Relaxed surfaces of AcPdBi2 (P4/nmm)

Miller indices refer to the conventional cell with roughly a = 4.8 Å, c = 10.4 Å. A slab's termination, or an adsorbate's site, needn't be the most stable one. Unless it was free, the lattice is the bulk crystal's, which may come from another functional.

A (001) slab (2 Ac, 4 Bi and 2 Pd atoms), relaxed in RPBE with the first 5 atoms held:
8
Lattice="4.8693 0 0 0 4.8693 0 0 0 23.3904" pbc="T T F"
Ac 1.217 1.217 6.965
Bi 3.652 3.652 7.357
Pd 3.652 1.217 9.075
Pd 1.217 3.652 9.075
Bi 1.217 1.217 10.586
Ac 3.652 3.652 11.385
Bi 3.652 1.217 14.23
Bi 1.217 3.652 14.23

A (001) slab (2 Ac, 4 Bi and 2 Pd atoms), relaxed in RPBE with the first 4 atoms held:
8
Lattice="4.8693 0 0 0 4.8693 0 0 0 23.3904" pbc="T T F"
Bi 3.652 1.217 6.569
Bi 1.217 3.652 6.569
Ac 3.652 3.652 9.39
Bi 1.217 1.217 10.305
Pd 3.652 1.217 11.887
Pd 1.217 3.652 11.887
Bi 3.652 3.652 13.574
Ac 1.217 1.217 13.957

A (001) slab with C added as an adsorbate (4 Ac, 8 Bi, 1 C and 4 Pd atoms), relaxed in RPBE with the first 8 atoms held:
17
Lattice="4.8693 4.8693 0 -4.8693 4.8693 0 0 0 23.3904" pbc="T T F"
Bi -1.217 1.217 6.569
Bi -3.652 3.652 6.569
Bi 1.217 3.652 6.569
Bi -1.217 6.087 6.569
Ac -1.217 3.652 9.39
Ac 3.652 3.652 9.39
Bi 1.217 1.217 10.305
Bi 1.217 6.087 10.305
Pd 0.831 8.521 11.725
Pd 1.429 3.652 11.913
Pd 3.64 5.85 11.932
Pd -1.23 6.323 11.932
Bi -1.076 3.652 13.252
Bi 3.582 3.652 13.859
Ac -3.635 5.997 13.99
Ac 1.235 6.176 13.99
C 1.157 3.652 14.289

A (001) slab with C added as an adsorbate (4 Ac, 8 Bi, 1 C and 4 Pd atoms), relaxed in RPBE with the first 10 atoms held:
17
Lattice="4.8693 4.8693 0 -4.8693 4.8693 0 0 0 23.3904" pbc="T T F"
Ac 1.217 1.217 6.965
Ac 1.217 6.087 6.965
Bi -1.217 3.652 7.357
Bi 3.652 3.652 7.357
Pd -1.217 1.217 9.075
Pd -3.652 3.652 9.075
Pd 1.217 3.652 9.075
Pd -1.217 6.087 9.075
Bi 1.217 1.217 10.586
Bi 1.217 6.087 10.586
Ac -1.228 3.642 11.4
Ac 3.676 3.676 11.393
C 0.337 5.207 12.684
Bi -0.827 1.299 14.209
Bi -3.57 4.042 14.209
Bi 1.611 4.278 14.411
Bi -0.591 6.48 14.411

A (001) slab with CH3 added as an adsorbate (4 Ac, 8 Bi, 1 C, 3 H and 4 Pd atoms), relaxed in RPBE with the first 10 atoms held:
20
Lattice="4.8693 4.8693 0 -4.8693 4.8693 0 0 0 23.3904" pbc="T T F"
Ac 1.217 1.217 6.965
Ac 1.217 6.087 6.965
Bi -1.217 3.652 7.357
Bi 3.652 3.652 7.357
Pd -1.217 1.217 9.075
Pd -3.652 3.652 9.075
Pd 1.217 3.652 9.075
Pd -1.217 6.087 9.075
Bi 1.217 1.217 10.586
Bi 1.217 6.087 10.586
Ac -1.218 3.63 11.39
Ac 3.651 3.674 11.39
Bi -1.203 1.217 14.212
Bi -3.646 3.645 14.165
Bi 1.223 3.659 14.165
Bi -1.207 6.087 14.239
C -1.297 6.087 16.558
H -2.352 6.087 16.844
H -0.785 5.181 16.896
H -0.785 6.992 16.896

A (001) slab with CH3 added as an adsorbate (4 Ac, 8 Bi, 1 C, 3 H and 4 Pd atoms), relaxed in RPBE with the first 8 atoms held:
20
Lattice="4.8693 4.8693 0 -4.8693 4.8693 0 0 0 23.3904" pbc="T T F"
Bi -1.217 1.217 6.569
Bi -3.652 3.652 6.569
Bi 1.217 3.652 6.569
Bi -1.217 6.087 6.569
Ac -1.217 3.652 9.39
Ac 3.652 3.652 9.39
Bi 1.217 1.217 10.305
Bi 1.217 6.087 10.305
Pd -1.178 1.218 11.864
Pd 1.22 3.611 11.862
Pd -3.65 3.692 11.862
Pd -1.259 6.087 11.861
Bi -1.214 3.657 13.432
Bi -1.214 8.518 13.432
Ac 1.217 1.218 13.977
Ac 1.224 6.087 14.209
C 1.298 6.088 16.837
H 2.32 6.236 17.24
H 0.933 5.142 17.285
H 0.68 6.89 17.286

A (001) slab (4 Ac, 8 Bi and 4 Pd atoms), relaxed in RPBE with the first 8 atoms held:
16
Lattice="4.8693 4.8693 0 -4.8693 4.8693 0 0 0 23.3904" pbc="T T F"
Bi -1.217 1.217 6.569
Bi -3.652 3.652 6.569
Bi 1.217 3.652 6.569
Bi -1.217 6.087 6.569
Ac -1.217 3.652 9.39
Ac 3.652 3.652 9.39
Bi 1.217 1.217 10.305
Bi 1.217 6.087 10.305
Pd 1.522 3.653 11.872
Pd 3.65 5.782 11.872
Pd -1.216 6.391 11.873
Pd 0.913 8.519 11.872
Bi -1.218 3.652 13.334
Ac 1.218 1.217 13.917
Bi 3.652 3.652 13.907
Ac 1.216 6.086 13.91

A (001) slab (4 Ac, 8 Bi and 4 Pd atoms), relaxed in RPBE with the first 10 atoms held:
16
Lattice="4.8693 4.8693 0 -4.8693 4.8693 0 0 0 23.3904" pbc="T T F"
Ac 1.217 1.217 6.965
Ac 1.217 6.087 6.965
Bi -1.217 3.652 7.357
Bi 3.652 3.652 7.357
Pd -1.217 1.217 9.075
Pd -3.652 3.652 9.075
Pd 1.217 3.652 9.075
Pd -1.217 6.087 9.075
Bi 1.217 1.217 10.586
Bi 1.217 6.087 10.586
Ac -1.239 3.651 11.366
Ac 3.63 3.653 11.366
Bi 1.075 3.644 14.168
Bi 1.075 8.529 14.168
Bi -0.868 1.217 14.38
Bi -0.848 6.087 14.382
